Relaxed structures from a DFT study of one Li atom on free-standing pristine monolayer 1H-WSe2

They can include metastable forms and reference structures, such as a clean host or a free molecule. Learned potentials proposed many of the starting structures, and made any amorphous part.

A slab (LiSe54W27, net moment 1 μB), relaxed in r2SCAN+rVV10:
82
Lattice="14.8463 8.5715 0 -14.8463 8.5715 0 0 0 17" pbc="T T F"
Se -1.651 0.953 6.117
Se 1.655 0.956 6.081
Se -6.603 3.811 6.08
Se -3.303 3.806 6.085
Se 0.002 3.806 6.085
Se 3.301 3.81 6.08
Se 6.601 3.811 6.078
Se -11.55 6.671 6.085
Se -8.25 6.668 6.074
Se -4.95 6.666 6.074
Se -1.651 6.663 6.078
Se 1.649 6.665 6.074
Se 4.948 6.667 6.074
Se 8.248 6.671 6.085
Se 11.546 6.667 6.117
Se -9.896 9.526 6.08
Se -6.598 9.524 6.074
Se -3.299 9.52 6.08
Se -0.002 9.52 6.08
Se 3.297 9.524 6.074
Se 6.595 9.526 6.08
Se 9.89 9.527 6.081
Se -4.945 12.38 6.085
Se -1.651 12.374 6.081
Se 1.644 12.38 6.085
Se 4.944 12.383 6.077
Se -0.001 15.238 6.117
W 3.301 1.906 7.748
W -8.253 4.766 7.74
W -4.952 4.767 7.742
W -1.651 4.762 7.746
W 1.651 4.767 7.743
W 4.952 4.766 7.741
W 8.247 4.762 7.747
W -9.893 7.619 7.742
W -6.599 7.619 7.738
W -3.302 7.614 7.741
W 0 7.614 7.74
W 3.298 7.619 7.738
W 6.592 7.619 7.742
W -8.244 10.478 7.741
W -4.953 10.472 7.743
W -1.65 10.473 7.748
W 1.651 10.471 7.742
W 4.943 10.478 7.74
W 8.244 10.478 7.748
W 3.298 13.333 7.746
W 0.03 1.912 7.756
W -13.177 7.642 7.756
W 9.875 7.642 7.756
W 13.196 7.619 7.775
W 11.515 10.483 7.756
W -3.291 13.303 7.756
W -0.01 13.303 7.756
Se -1.651 1.003 9.411
Se 1.669 0.964 9.427
Se -6.606 3.818 9.405
Se -3.309 3.825 9.411
Se 0.008 3.825 9.411
Se 3.305 3.817 9.406
Se 6.596 3.808 9.406
Se 11.502 6.641 9.411
Se -11.531 6.667 9.411
Se -8.245 6.668 9.405
Se -4.953 6.669 9.405
Se -1.651 6.669 9.406
Se 1.651 6.669 9.405
Se 4.944 6.668 9.405
Se 8.229 6.667 9.411
Se -9.888 9.525 9.406
Se -6.6 9.52 9.405
Se -3.304 9.514 9.405
Se 0.003 9.514 9.405
Se 3.299 9.52 9.405
Se 6.587 9.525 9.405
Se 9.876 9.536 9.427
Se -4.958 12.366 9.411
Se -1.651 12.357 9.427
Se 1.657 12.366 9.411
Se 4.949 12.38 9.406
Se 0.043 15.212 9.411
Li 13.196 7.619 10.926

A slab (LiSe54W27, net moment 1 μB), relaxed in r2SCAN+rVV10:
82
Lattice="14.8463 8.5715 0 -14.8463 8.5715 0 0 0 17" pbc="T T F"
Se -1.656 0.957 6.04
Se 1.654 0.957 6.041
Se -6.603 3.812 6.017
Se -3.306 3.812 6.023
Se -0.001 3.809 6.023
Se 3.304 3.811 6.023
Se 6.601 3.812 6.017
Se -11.548 6.666 6.025
Se -8.252 6.67 6.018
Se -4.952 6.667 6.015
Se -1.652 6.663 6.018
Se 1.649 6.664 6.019
Se 4.95 6.667 6.015
Se 8.25 6.67 6.018
Se 11.546 6.667 6.025
Se -9.894 9.528 6.021
Se -6.597 9.526 6.016
Se -3.3 9.522 6.016
Se -0.001 9.518 6.018
Se 3.298 9.521 6.016
Se 6.595 9.526 6.016
Se 9.892 9.527 6.021
Se -4.946 12.382 6.019
Se -1.648 12.375 6.021
Se 1.646 12.375 6.02
Se 4.944 12.382 6.019
Se -0.001 15.23 6.044
W -0.002 1.92 7.693
W -8.251 4.765 7.681
W -4.957 4.767 7.683
W -1.651 4.763 7.686
W 1.649 4.762 7.686
W 4.954 4.767 7.683
W 8.249 4.765 7.681
W -13.184 7.614 7.692
W -9.897 7.623 7.686
W -6.599 7.621 7.68
W -3.303 7.617 7.68
W -0.001 7.615 7.681
W 3.301 7.617 7.68
W 6.597 7.621 7.68
W 9.895 7.622 7.686
W 13.181 7.615 7.693
W -11.526 10.487 7.691
W -8.243 10.48 7.683
W -4.948 10.476 7.68
W -1.652 10.47 7.683
W 1.649 10.47 7.683
W 4.946 10.476 7.68
W 8.24 10.48 7.683
W 11.525 10.487 7.691
W -3.296 13.329 7.686
W 0 13.305 7.692
W 3.294 13.328 7.686
Se -1.672 0.966 9.348
Se 1.67 0.967 9.347
Se -6.605 3.813 9.346
Se -3.312 3.825 9.349
Se 3.31 3.824 9.349
Se 6.603 3.814 9.346
Se -8.246 6.668 9.345
Se -4.953 6.67 9.345
Se -1.653 6.67 9.345
Se 1.651 6.67 9.345
Se 4.95 6.67 9.345
Se 8.244 6.668 9.345
Se -6.594 9.525 9.344
Se -3.303 9.52 9.345
Se -0.001 9.516 9.345
Se 3.301 9.519 9.344
Se 6.592 9.525 9.344
Se -4.951 12.378 9.345
Se 4.949 12.377 9.344
Se -0.002 15.212 9.343
Se -0.001 3.824 9.354
Se -11.535 6.659 9.352
Se 11.533 6.659 9.352
Se -9.879 9.526 9.351
Se 9.877 9.526 9.351
Se -1.657 12.363 9.352
Se 1.655 12.363 9.353
Li 0 17.137 10.985

A slab (LiSe54W27, net moment 1 μB), relaxed in r2SCAN+rVV10:
82
Lattice="14.8463 8.5715 0 -14.8463 8.5715 0 0 0 17" pbc="T T F"
Se -1.632 0.94 6.116
Se -6.582 3.801 6.08
Se -3.287 3.802 6.079
Se 0.018 3.798 6.115
Se 3.324 3.801 6.078
Se -8.232 6.657 6.077
Se -4.933 6.656 6.08
Se -1.634 6.652 6.084
Se 1.671 6.653 6.083
Se 4.971 6.656 6.079
Se 8.27 6.657 6.077
Se -13.178 9.511 6.115
Se -9.879 9.516 6.083
Se -6.579 9.513 6.073
Se -3.28 9.511 6.074
Se 0.019 9.509 6.077
Se 3.319 9.512 6.074
Se 6.618 9.514 6.074
Se 9.917 9.517 6.084
Se -8.226 12.372 6.079
Se -4.928 12.369 6.074
Se -1.63 12.366 6.08
Se 1.668 12.366 6.08
Se 4.967 12.37 6.074
Se -3.276 15.225 6.084
Se 0.019 15.219 6.08
Se 3.314 15.226 6.084
W -4.932 4.752 7.747
W 4.97 4.752 7.746
W -9.878 7.607 7.746
W -6.583 7.611 7.74
W -3.283 7.612 7.742
W 0.019 7.607 7.746
W 3.321 7.613 7.741
W 6.621 7.611 7.74
W 9.917 7.608 7.745
W -8.223 10.464 7.741
W -4.929 10.465 7.738
W -1.632 10.459 7.74
W 1.67 10.46 7.74
W 4.968 10.465 7.738
W 8.262 10.465 7.742
W -6.574 13.323 7.74
W -3.283 13.317 7.742
W 0.019 13.319 7.748
W 3.321 13.317 7.742
W 6.612 13.324 7.74
W -3.302 1.917 7.755
W 0.019 1.893 7.772
W -1.662 4.757 7.755
W 1.699 4.757 7.754
W -11.507 10.488 7.754
W -1.621 16.148 7.755
W 1.659 16.149 7.755
Se -3.301 3.81 9.427
Se 0.019 3.848 9.409
Se 3.338 3.809 9.424
Se -8.227 6.655 9.406
Se -4.936 6.663 9.405
Se -1.639 6.67 9.41
Se 1.678 6.67 9.409
Se 4.974 6.663 9.404
Se 8.265 6.654 9.405
Se -13.134 9.488 9.409
Se -9.861 9.513 9.409
Se -6.575 9.514 9.405
Se -3.283 9.515 9.405
Se 0.019 9.514 9.406
Se 3.321 9.515 9.405
Se 6.614 9.513 9.405
Se 9.899 9.512 9.41
Se 13.171 9.487 9.408
Se -8.219 12.371 9.404
Se -4.931 12.366 9.405
Se -1.634 12.36 9.405
Se 1.672 12.36 9.406
Se 4.969 12.366 9.405
Se 8.257 12.371 9.405
Se -3.289 15.211 9.41
Se 0.019 15.203 9.427
Se 3.327 15.212 9.41
Li 0.02 1.894 10.927

A slab (LiSe54W27, net moment 1 μB), relaxed in r2SCAN+rVV10:
82
Lattice="14.8463 8.5715 0 -14.8463 8.5715 0 0 0 17" pbc="T T F"
Se -0.001 3.969 6.722
Se -11.41 6.587 6.721
Se 11.408 6.587 6.722
Se -6.578 3.797 6.836
Se -3.29 3.821 6.835
Se 3.288 3.822 6.835
Se 6.576 3.797 6.836
Se -8.206 6.652 6.836
Se -4.935 6.667 6.827
Se -1.659 6.712 6.836
Se 1.657 6.712 6.836
Se 4.933 6.668 6.827
Se 8.204 6.652 6.837
Se -9.893 9.509 6.835
Se -6.606 9.51 6.827
Se -3.309 9.537 6.827
Se -0.001 9.549 6.835
Se 3.306 9.537 6.827
Se 6.604 9.51 6.827
Se 9.891 9.509 6.835
Se -4.984 12.351 6.836
Se -1.667 12.384 6.835
Se 1.664 12.384 6.834
Se 4.982 12.351 6.836
Se -1.641 0.947 6.908
Se 1.639 0.947 6.907
Se -0.001 15.249 6.907
Li -0.001 0 8.5
W -3.332 1.923 8.5
W 3.33 1.924 8.5
W -0.001 2.275 8.5
W -8.221 4.746 8.5
W 8.219 4.746 8.5
W -4.933 4.77 8.5
W -1.629 4.803 8.5
W 1.627 4.803 8.5
W 4.931 4.77 8.5
W -12.877 7.434 8.5
W 12.875 7.434 8.5
W -9.874 7.579 8.5
W -6.573 7.614 8.5
W -3.309 7.644 8.5
W 3.307 7.644 8.5
W 6.571 7.614 8.5
W 9.872 7.579 8.5
W -0.001 7.652 8.5
W -8.251 10.457 8.5
W -4.967 10.456 8.5
W -1.666 10.487 8.5
W 1.664 10.487 8.499
W 4.965 10.456 8.5
W 8.249 10.457 8.5
W -3.347 13.332 8.5
W -0.001 13.296 8.5
W 3.345 13.332 8.5
Se -1.641 0.947 10.093
Se 1.639 0.947 10.093
Se -0.001 15.249 10.092
Se -6.578 3.797 10.164
Se -3.29 3.822 10.165
Se 3.288 3.822 10.165
Se 6.576 3.797 10.164
Se -8.206 6.652 10.163
Se -4.934 6.667 10.173
Se -1.659 6.712 10.163
Se 1.657 6.712 10.163
Se 4.932 6.668 10.173
Se 8.203 6.652 10.164
Se -9.893 9.509 10.165
Se -6.606 9.51 10.173
Se -3.309 9.537 10.173
Se -0.001 9.549 10.164
Se 3.306 9.537 10.172
Se 6.604 9.51 10.173
Se 9.891 9.509 10.165
Se -4.984 12.351 10.164
Se -1.667 12.384 10.165
Se 1.664 12.384 10.165
Se 4.982 12.351 10.163
Se -0.001 3.969 10.278
Se -11.41 6.587 10.278
Se 11.408 6.587 10.279
